Relaxed point defects in Ba2Y2O5 (Ima2)

Each is one defect in a periodic cell, named by the atoms that it adds and removes. Nearby atoms may have rearranged, and its site needn't be the most stable one. Unless it was free, the lattice is the bulk crystal's, which may come from another functional.

N in place of one O atom (Ba16NO39Y16, charge +1), loosely relaxed in r2SCAN:
72
Lattice="8.373 -3.206 3.1106 0 -12.8241 0 8.373 3.206 -9.3317" pbc="T T T"
O 9.345 -8.167 -8.083
O 8.635 -4.95 -7.894
O 8.142 -1.613 -7.802
O 8.496 1.533 -7.821
Y 12.548 -5.995 -6.476
Y 12.568 0.432 -6.478
Ba 14.919 -9.401 -6.334
Ba 6.559 -3.411 -6.292
Ba 14.934 -3.09 -6.282
Ba 10.175 -3.034 -6.304
Ba 6.539 -9.902 -6.245
Y 8.563 -6.405 -6.225
O 6.214 -6.104 -6.23
Y 8.348 -0.038 -6.228
Ba 10.218 -9.569 -6.07
O 10.663 -0.421 -6.08
O 14.445 -6.842 -6.046
O 14.477 -0.376 -5.976
O 6.029 0.395 -6.016
O 10.749 -6.825 -5.759
O 12.629 -10.511 -5.454
O 12.565 -4.056 -5.504
O 8.14 -8.142 -4.842
O 8.526 -11.251 -4.673
O 8.57 -4.826 -4.747
O 8.149 -1.694 -4.733
Y 12.615 -10.076 -3.356
Y 4.163 -9.19 -3.402
Y 12.525 -3.672 -3.374
Y 4.149 -2.73 -3.296
Ba 10.128 -12.971 -3.161
Ba 6.597 -6.283 -3.237
Y 8.351 -3.227 -3.151
Ba 6.505 0.124 -3.165
Y 8.321 -9.641 -3.133
Ba 10.203 -6.611 -3.099
O 6.039 -10.075 -3.004
O 10.668 -9.256 -2.973
O 6.034 -3.66 -2.96
O 10.641 -2.785 -2.955
O 12.564 -12.002 -2.405
O 4.186 -7.277 -2.388
O 12.559 -5.555 -2.317
O 4.071 -0.816 -2.242
O 8.499 -11.265 -1.608
O 8.111 -7.97 -1.626
O 8.555 -4.85 -1.612
O 8.104 -1.581 -1.618
Ba 1.894 -9.518 -0.295
Y 4.226 -6.777 -0.269
Y 3.994 -13.095 -0.12
Ba 6.554 -9.758 -0.073
Ba 10.145 -9.481 -0.094
Ba 1.79 -3.366 -0.053
Ba 6.502 -3.272 -0.134
Ba 10.133 -3.037 -0.144
Y 8.286 -12.829 -0.042
Y 8.352 -6.395 -0.024
O 10.605 -13.221 0.067
O 10.654 -6.885 0.102
O 2.29 -5.994 0.134
O 5.962 -12.385 0.189
O 6.082 -5.879 0.218
N 2.136 -12.081 0.59
O 4.217 -8.673 0.745
O 4.131 -2.256 0.754
O 8.075 -14.443 1.539
O 8.503 -11.144 1.451
O 8.134 -8.029 1.521
O 8.713 -4.769 1.503
Y 8.335 -3.291 3.02
Y 8.359 -9.605 3.081

N in place of one O atom (Ba16NO39Y16, charge +3), loosely relaxed in r2SCAN:
72
Lattice="8.373 -3.206 3.1106 0 -12.8241 0 8.373 3.206 -9.3317" pbc="T T T"
O 8.212 -1.527 -7.988
O 8.163 -7.994 -7.766
O 8.562 -4.848 -7.846
O 8.641 1.563 -7.844
Y 12.577 -6.001 -6.484
Ba 10.237 -9.451 -6.38
Y 12.582 0.432 -6.437
Ba 6.585 -9.759 -6.334
Ba 14.917 -9.555 -6.297
Ba 6.593 -3.353 -6.287
Ba 10.202 -3.11 -6.298
Y 8.422 -0.021 -6.28
Y 16.683 -6.527 -6.215
Y 8.341 -6.418 -6.218
Ba 14.933 -2.98 -6.176
O 10.702 -0.506 -6.188
O 6.142 0.44 -6.151
O 14.435 -6.928 -6.061
O 10.661 -6.83 -6.064
O 14.506 -0.398 -6.072
O 6.051 -5.961 -5.986
O 12.577 -4.092 -5.467
O 12.535 -10.475 -5.425
O 8.686 -11.186 -4.755
O 8.61 -4.727 -4.763
O 8.21 -1.641 -4.741
O 8.178 -7.931 -4.486
Y 4.282 -9.181 -3.398
Ba 10.314 -6.497 -3.387
Y 4.207 -2.84 -3.357
Y 12.514 -9.987 -3.315
Y 12.608 -3.646 -3.35
Ba 10.225 -13.003 -3.199
Y 8.434 -9.757 -3.24
Ba 6.57 -6.163 -3.199
Y 8.441 -3.199 -3.156
Ba 6.599 0.045 -3.191
O 6.165 -10.073 -2.942
O 6.136 -3.585 -2.905
O 10.725 -2.756 -2.944
O 10.597 -9.105 -2.777
O 12.579 -11.937 -2.397
O 4.258 -7.279 -2.389
O 4.176 -0.902 -2.42
O 12.616 -5.562 -2.344
O 8.702 -4.957 -1.716
O 8.577 -11.221 -1.592
O 8.24 -1.575 -1.605
Y 4.145 -13.351 -0.286
Y 4.217 -6.937 -0.272
N 6.738 -7.28 -0.212
Ba 6.364 -10.073 -0.136
Ba 1.78 -9.759 -0.061
O 2.249 -6.085 -0.101
Ba 6.649 -3.224 -0.058
Ba 10.281 -2.902 -0.109
Y 0.069 -12.801 -0.002
Y 8.413 -12.829 -0.03
Ba 10.26 -9.644 -0.009
Y 8.731 -6.164 0.024
O 10.721 -13.154 0.145
O 6.084 -12.628 0.119
Ba 1.891 -3.427 0.059
O 2.356 -12.337 0.22
O 6.188 -5.98 0.229
O 10.717 -7.022 0.255
O 4.112 -8.808 0.734
O 4.212 -2.42 0.757
O 7.467 -7.844 0.968
O 8.466 -11.107 1.426
O 8.24 -14.445 1.519
O 8.757 -4.694 1.501

N in place of one O atom (Ba16NO39Y16, atomic moments summing to 0.7 μB), loosely relaxed in r2SCAN:
72
Lattice="8.373 -3.206 3.1106 0 -12.8241 0 8.373 3.206 -9.3317" pbc="T T T"
O 8.144 -7.978 -7.812
O 8.583 -4.849 -7.82
O 8.169 -1.578 -7.801
O 8.581 1.574 -7.804
Y 12.558 -6.052 -6.561
Y 12.556 0.421 -6.48
Ba 6.582 -9.757 -6.28
Ba 10.154 -9.473 -6.289
Ba 14.956 -9.48 -6.29
Ba 6.567 -3.346 -6.293
Ba 10.136 -3.028 -6.31
Ba 14.98 -3.036 -6.311
Y 8.362 -6.408 -6.235
Y 8.369 0.007 -6.229
O 14.444 -6.856 -6.063
O 10.665 -6.848 -6.069
O 6.064 -5.96 -6.071
O 10.659 -0.423 -6.054
O 14.454 -0.428 -6.07
O 6.071 0.452 -6.025
N 12.556 -3.986 -5.579
O 12.557 -10.471 -5.505
O 8.596 -11.181 -4.699
O 8.146 -8.05 -4.707
O 8.587 -4.767 -4.706
O 8.145 -1.632 -4.694
Y 12.559 -10.051 -3.377
Y 4.187 -9.182 -3.362
Y 4.188 -2.774 -3.352
Y 12.558 -3.609 -3.309
Ba 10.159 -12.971 -3.172
Ba 10.157 -6.553 -3.187
Ba 6.598 -6.267 -3.169
Ba 6.584 0.15 -3.17
Y 8.381 -9.611 -3.127
Y 8.362 -3.204 -3.123
O 6.075 -10.056 -2.952
O 10.679 -9.167 -2.962
O 6.068 -3.654 -2.924
O 10.664 -2.762 -2.924
O 12.556 -11.968 -2.379
O 4.193 -7.256 -2.379
O 12.551 -5.553 -2.36
O 4.184 -0.845 -2.377
O 8.593 -11.255 -1.593
O 8.159 -7.982 -1.592
O 8.6 -4.84 -1.585
O 8.145 -1.57 -1.587
Y 4.187 -13.256 -0.251
Y 4.187 -6.861 -0.244
Ba 1.774 -9.777 -0.082
Ba 6.595 -9.777 -0.081
Ba 10.173 -9.468 -0.06
Ba 1.786 -3.363 -0.06
Ba 6.576 -3.364 -0.062
Ba 10.158 -3.059 -0.06
Y 8.374 -12.827 -0.016
Y 8.38 -6.418 -0.02
O 10.674 -13.268 0.149
O 2.296 -5.982 0.15
O 2.302 -12.387 0.177
O 6.074 -12.389 0.171
O 10.677 -6.852 0.183
O 6.078 -5.985 0.155
O 4.184 -8.831 0.647
O 4.181 -2.361 0.726
O 8.165 -14.467 1.516
O 8.596 -11.187 1.515
O 8.158 -8.057 1.512
O 8.575 -4.789 1.534
Y 8.371 -9.622 3.091
Y 8.371 -3.203 3.104

N in place of one O atom (Ba16NO39Y16, charge +2, atomic moments summing to 0.7 μB), loosely relaxed in r2SCAN:
72
Lattice="8.373 -3.206 3.1106 0 -12.8241 0 8.373 3.206 -9.3317" pbc="T T T"
Y 8.329 3.127 -9.247
O 8.105 -7.775 -8.146
O 8.547 -4.758 -7.805
O 8.123 -1.521 -7.84
O 8.516 1.587 -7.826
Y 12.491 -5.945 -6.487
Y 12.534 0.46 -6.534
Ba 6.484 -9.772 -6.273
Y 8.317 -6.393 -6.298
Ba 6.546 -3.337 -6.295
Ba 14.887 -3.07 -6.343
Ba 10.119 -3.035 -6.29
Ba 14.768 -9.29 -6.216
O 6.037 -5.96 -6.153
Y 8.324 0.006 -6.25
Ba 10.142 -9.472 -6.074
O 10.599 -6.819 -6.082
O 10.638 -0.395 -6.098
O 14.454 -0.381 -6.138
O 14.397 -6.754 -6.048
O 6.029 0.462 -6.048
O 12.517 -4.015 -5.534
O 12.507 -10.523 -5.41
O 8.076 -8.075 -4.781
O 8.511 -11.18 -4.701
O 8.514 -4.774 -4.739
O 8.129 -1.603 -4.677
Y 12.531 -3.63 -3.406
Y 4.176 -2.802 -3.406
Ba 10.177 -12.972 -3.294
Y 12.514 -10.069 -3.303
Y 4.092 -9.242 -3.313
Ba 10.131 -6.539 -3.238
Ba 6.55 -6.301 -3.208
Ba 6.562 0.158 -3.247
Y 8.301 -9.592 -3.13
Y 8.335 -3.219 -3.143
O 10.607 -9.172 -3.006
O 10.635 -2.756 -3.014
O 6.01 -10.062 -2.9
O 6.048 -3.691 -2.95
O 4.121 -7.285 -2.411
O 12.505 -5.549 -2.413
O 4.267 -0.895 -2.44
O 12.501 -12 -2.316
O 8.584 -4.887 -1.662
O 8.595 -11.256 -1.623
O 8.128 -7.981 -1.587
O 8.147 -1.685 -1.401
O 2.189 -12.237 -0.678
Y 4.279 -13.27 -0.316
Y 4.154 -6.83 -0.297
Ba 6.472 -3.472 -0.202
Ba 10.251 -3.15 -0.229
Y 8.406 -12.703 -0.131
Ba 6.546 -9.719 -0.053
Ba 10.142 -9.394 -0.068
Ba 1.786 -3.376 -0.082
Ba 1.765 -9.562 -0.019
Y 8.36 -6.382 -0.039
O 2.258 -5.967 0.108
O 6.057 -6.012 0.113
O 6.154 -12.505 0.25
O 10.64 -6.8 0.212
O 10.547 -13.301 0.279
N 2.353 -12.472 0.67
O 4.167 -8.74 0.718
O 4.178 -2.356 0.657
O 8.491 -4.576 1.411
O 8.529 -11.223 1.545
O 8.125 -8.014 1.502
Y 8.327 -9.567 3.09

N in place of one O atom (Ba32NO79Y32, charge -1), relaxed in r2SCAN:
144
Lattice="0 12.8241 0 0 6.4121 -12.4422 -16.7461 0 0" pbc="T T T"
N -14.418 6.831 -12.268
O -10.617 6.856 -12.281
O -6.06 12.371 -12.278
O -2.297 12.381 -12.273
O -14.437 13.297 -12.276
O -10.651 13.273 -12.291
O -6.062 18.786 -12.272
O -2.35 18.777 -12.269
O -4.185 8.788 -11.726
O -12.533 10.523 -11.7
O -4.187 15.167 -11.716
O -12.511 16.81 -11.725
O -8.129 8.051 -10.924
O -0.308 8.059 -10.909
O -16.531 11.197 -10.908
O -8.583 11.181 -10.929
O -8.128 14.456 -10.925
O -0.221 14.455 -10.91
O -16.62 17.579 -10.916
O -8.573 17.589 -10.925
Y -4.176 9.193 -9.599
Y -12.558 10.036 -9.595
Y -4.183 15.595 -9.591
Y -12.545 16.44 -9.604
Ba -14.911 6.564 -9.479
Ba -6.573 6.257 -9.406
Ba -1.773 6.254 -9.416
Ba -10.165 6.56 -9.428
Y -8.362 9.613 -9.351
Ba -6.573 12.669 -9.405
Ba -1.778 12.681 -9.391
Ba -14.954 12.967 -9.396
Ba -10.156 12.96 -9.408
Y -0.008 9.614 -9.346
Y -8.363 16.023 -9.347
Y -0.003 16.026 -9.335
O -14.451 9.19 -9.152
O -10.663 9.172 -9.171
O -6.063 10.061 -9.166
O -14.441 15.59 -9.179
O -10.658 15.566 -9.158
O -6.065 16.471 -9.158
O -2.315 10.083 -9.137
O -2.312 16.453 -9.123
O -12.533 5.54 -8.607
O -4.187 7.263 -8.622
O -12.543 11.962 -8.605
O -4.192 13.668 -8.61
O -16.517 4.829 -7.803
O -8.591 4.839 -7.817
O -8.139 7.975 -7.818
O -0.235 7.992 -7.801
O -16.527 11.258 -7.805
O -8.584 11.254 -7.819
O -8.13 14.384 -7.817
O -0.208 14.385 -7.802
Y -12.553 5.986 -6.49
Y -4.177 6.829 -6.501
Y -12.548 12.388 -6.48
Y -4.178 13.246 -6.486
Ba -6.574 3.351 -6.296
Ba -1.781 3.353 -6.282
Y -16.728 6.411 -6.251
Ba -14.959 9.468 -6.298
Ba -10.149 9.463 -6.299
Ba -6.573 9.763 -6.301
Ba -1.784 9.768 -6.283
Ba -14.952 15.882 -6.279
Ba -10.155 15.877 -6.296
Y -8.365 6.407 -6.243
Y -16.729 12.822 -6.218
Y -8.362 12.821 -6.239
O -6.064 5.959 -6.07
O -2.296 5.967 -6.062
O -10.664 6.853 -6.058
O -6.063 12.37 -6.06
O -2.297 12.382 -6.053
O -14.427 13.269 -6.077
O -10.66 13.266 -6.065
O -14.426 6.858 -6.028
O -12.539 4.064 -5.499
O -4.191 8.752 -5.515
O -12.543 10.446 -5.527
O -4.19 15.174 -5.51
O -16.523 4.777 -4.707
O -8.585 4.769 -4.709
O -8.13 8.044 -4.711
O -0.21 8.041 -4.702
O -16.51 11.179 -4.702
O -8.583 11.178 -4.712
O -8.134 14.461 -4.711
O -0.219 14.465 -4.701
Y -4.182 2.777 -3.384
Y -12.55 3.631 -3.377
Y -4.186 9.177 -3.389
Y -12.547 10.03 -3.395
Ba -6.571 6.257 -3.187
Ba -1.779 6.268 -3.185
Ba -14.958 6.56 -3.174
Ba -10.149 6.551 -3.182
Ba -6.57 12.67 -3.186
Ba -1.777 12.669 -3.155
Ba -10.151 12.968 -3.178
Y -8.361 3.201 -3.128
Y 0 3.209 -3.123
Y -16.743 9.615 -3.124
Y -8.358 9.612 -3.131
Ba -14.935 12.974 -3.105
O -14.448 2.782 -2.991
O -10.66 2.759 -2.956
O -6.064 3.655 -2.959
O -2.309 3.663 -2.972
O -10.654 9.159 -2.964
O -2.307 10.046 -2.99
O -6.062 10.063 -2.959
O -14.44 9.185 -2.944
O -12.523 11.956 -2.453
O -12.546 5.555 -2.389
O -4.187 7.258 -2.391
O -4.189 13.679 -2.401
O -8.122 1.566 -1.599
O -0.257 1.58 -1.598
O -8.581 4.841 -1.597
O -16.543 4.862 -1.607
O -8.12 7.971 -1.602
O -0.219 7.982 -1.591
O -16.605 11.248 -1.598
O -8.568 11.253 -1.602
Y -4.188 0.444 -0.267
Y -12.555 6.014 -0.265
Y -4.175 6.834 -0.265
Y -12.527 12.361 -0.281
Ba -14.904 3.012 -0.072
Ba -10.177 3.04 -0.068
Ba -1.764 3.349 -0.066
Ba -6.576 3.354 -0.072
Ba -14.956 9.526 -0.053
Ba -10.144 9.469 -0.076
Ba -6.564 9.77 -0.072
Ba -1.785 9.793 -0.064
Y -16.7 0.014 -0.01
Y -16.73 6.416 -0.01
Y -8.357 6.408 -0.019
Y -8.36 12.823 -0.019
